Relaxed crystal structures

Sm3FeO6 (Cmc21), relaxed in r2SCAN+U:
{"group": "Cmc2_1", "cell": {"a": 9.069, "b": 11.368, "c": 5.558}, "sites": [["Sm", "4a", 0, 0.1033, 0], ["Sm", "8b", 0.1926, 0.3944, 0.0453], ["Fe", "4a", 0, 0.308, 0.5763], ["O", "4a", 0, 0.2837, 0.2404], ["O", "4a", 0, 0.4601, 0.7211], ["O", "8b", 0.1561, 0.2382, 0.7514], ["O", "8b", 0.16, 0.0143, 0.2735]]}

FeAsO4 (P21/c), relaxed in r2SCAN+U:
{"group": "P2_1/n", "cell": {"a": 7.578, "b": 8.134, "c": 5.041, "beta": 104.41}, "sites": [["Fe", "4e", 0.1748, 0.4601, 0.7644], ["As", "4e", 0.0746, 0.2021, 0.2256], ["O", "4e", 0.0243, 0.3743, 0.3906], ["O", "4e", 0.133, 0.2635, -0.059], ["O", "4e", -0.1074, 0.0778, 0.1577], ["O", "4e", 0.2529, 0.104, 0.4257]]}

FeAsO4 (P21/c), relaxed in r2SCAN+U:
{"group": "P2_1/n", "cell": {"a": 5.672, "b": 7.648, "c": 8.295, "beta": 93.41}, "sites": [["Fe", "4e", 0.3867, 0.8124, 0.0594], ["As", "4e", 0.598, 0.466, 0.2665], ["O", "4e", 0.4963, 0.6691, 0.2379], ["O", "4e", 0.8589, 0.4881, 0.3829], ["O", "4e", 0.644, 0.3707, 0.0907], ["O", "4e", 0.4226, 0.3454, 0.3775]]}

FePO4 (P-1), relaxed in r2SCAN+U:
{"group": "P-1", "cell": {"a": 5.305, "b": 5.818, "c": 6.328, "alpha": 78.99, "beta": 73.94, "gamma": 56.28}, "sites": [["Fe", "2i", -0.0509, -0.1971, 0.2074], ["P", "2i", 0.2001, 0.173, 0.2685], ["O", "2i", 0.0581, 0.0897, 0.1317], ["O", "2i", -0.0061, 0.246, 0.497], ["O", "2i", 0.2125, 0.4215, 0.1456], ["O", "2i", 0.5271, -0.0747, 0.2764]]}

FeVO4 (P21/c), relaxed in r2SCAN+U:
{"group": "P2_1/n", "cell": {"a": 5.964, "b": 7.716, "c": 8.536, "beta": 96.33}, "sites": [["Fe", "4e", 0.399, 0.8223, 0.0549], ["V", "4e", 0.5786, 0.4577, 0.273], ["O", "4e", 0.4969, 0.6597, 0.2216], ["O", "4e", 0.8423, 0.4734, 0.392], ["O", "4e", 0.6052, 0.3412, 0.109], ["O", "4e", 0.3856, 0.3625, 0.3775]]}

FePO4 (P21/c), relaxed in r2SCAN+U:
{"group": "P2_1/c", "cell": {"a": 5.731, "b": 9.286, "c": 6.389, "beta": 99.38}, "sites": [["Fe", "4e", 0.2072, -0.0384, 0.2002], ["P", "4e", -0.2837, 0.1026, 0.2903], ["O", "4e", -0.1186, 0.0353, 0.1424], ["O", "4e", -0.2437, 0.0206, 0.4989], ["O", "4e", -0.538, 0.0868, 0.1752], ["O", "4e", -0.2224, 0.2612, 0.3233]]}

FePO4 (C2/c), relaxed in r2SCAN+U:
{"group": "C2/c", "cell": {"a": 9.044, "b": 5.78, "c": 12.521, "beta": 101.83}, "sites": [["Fe", "8f", -0.2201, 0.0702, 0.1034], ["P", "8f", -0.3517, 0.5811, 0.1324], ["O", "8f", -0.2783, 0.3951, 0.0674], ["O", "8f", -0.2586, 0.5975, 0.2479], ["O", "8f", -0.3512, 0.8114, 0.0721], ["O", "8f", -0.5133, 0.503, 0.1305]]}
